Relaxed structures: Pm-3m NdZn(100) on Fm-3m Cu(100)

1 cell of NdZn(100) on 2 of Cu(100), with [001] along [001]; the film is strained by −2.3% and −2.3% in the plane and +3.5% along its normal. The learned potential PET-MAD placed the film on the substrate, for up to three pairs of terminations. DFT then relaxed up to 6 Å on each side of the interface, with the rest of the substrate held and the rest of the film rigid, and the same atoms of each slab alone.

The interface (14 Cu, 4 Nd and 4 Zn atoms), relaxed in r2SCAN+rVV10:
22
Lattice="2.5239 2.5239 0 -2.5239 2.5239 0 0 0 40.32" pbc="T T F"
Cu 0 2.523 7.422
Cu 0 5.047 7.422
Cu -1.263 3.784 9.14
Cu 1.261 3.784 9.14
Cu 0.001 0.001 10.918
Cu 0.001 2.525 10.918
Cu -1.262 1.262 12.672
Cu 1.262 1.262 12.672
Cu 0 0 14.434
Cu 0 2.524 14.434
Cu -1.262 1.262 16.202
Cu 1.262 1.262 16.213
Cu 0 0 17.988
Cu 0 2.524 17.988
Zn -1.262 1.262 19.645
Nd 1.262 1.262 21.299
Zn -1.262 1.263 23.189
Nd 1.262 1.263 25.027
Zn -1.262 1.263 26.917
Nd -1.263 3.783 28.851
Zn 1.263 3.781 30.885
Nd -1.263 3.775 32.706

The strained slab of Pm-3m NdZn(100) alone (4 Nd and 4 Zn atoms), relaxed in r2SCAN+rVV10:
8
Lattice="2.5239 2.5239 0 -2.5239 2.5239 0 0 0 26.88" pbc="T T F"
Zn -1.261 1.262 6.92
Nd 1.263 1.263 8.743
Zn -1.261 1.264 10.618
Nd 1.262 1.264 12.48
Zn -1.262 1.264 14.37
Nd -1.264 3.784 16.304
Zn 1.263 3.782 18.338
Nd -1.263 3.776 20.159

The interface (14 Cu, 4 Nd and 4 Zn atoms), relaxed in r2SCAN+rVV10:
22
Lattice="2.5239 2.5239 0 -2.5239 2.5239 0 0 0 40.32" pbc="T T F"
Cu 0 2.523 6.856
Cu 0 5.047 6.856
Cu -1.263 3.784 8.574
Cu 1.261 3.784 8.574
Cu 0.001 0.001 10.352
Cu 0.001 2.525 10.352
Cu -1.262 1.262 12.105
Cu 1.262 1.262 12.105
Cu 0.001 0 13.877
Cu 0.001 2.523 13.877
Cu -1.261 1.262 15.652
Cu -1.26 3.786 15.654
Cu 0.002 0.002 17.421
Cu 0.002 2.522 17.421
Nd -1.222 3.784 19.904
Zn -1.222 1.26 21.759
Nd -1.223 3.784 23.627
Zn -1.222 1.26 25.449
Nd -1.222 3.784 27.34
Zn -1.216 1.26 29.309
Nd -1.218 3.775 31.263
Zn -1.214 1.252 33.084

The strained slab of Pm-3m NdZn(100) alone (4 Nd and 4 Zn atoms), relaxed in r2SCAN+rVV10:
8
Lattice="2.5239 2.5239 0 -2.5239 2.5239 0 0 0 26.88" pbc="T T F"
Nd -1.211 3.792 7.086
Zn -1.212 1.268 8.789
Nd -1.212 3.793 10.692
Zn -1.213 1.27 12.522
Nd -1.213 3.794 14.413
Zn -1.208 1.27 16.382
Nd -1.209 3.785 18.336
Zn -1.205 1.262 20.157
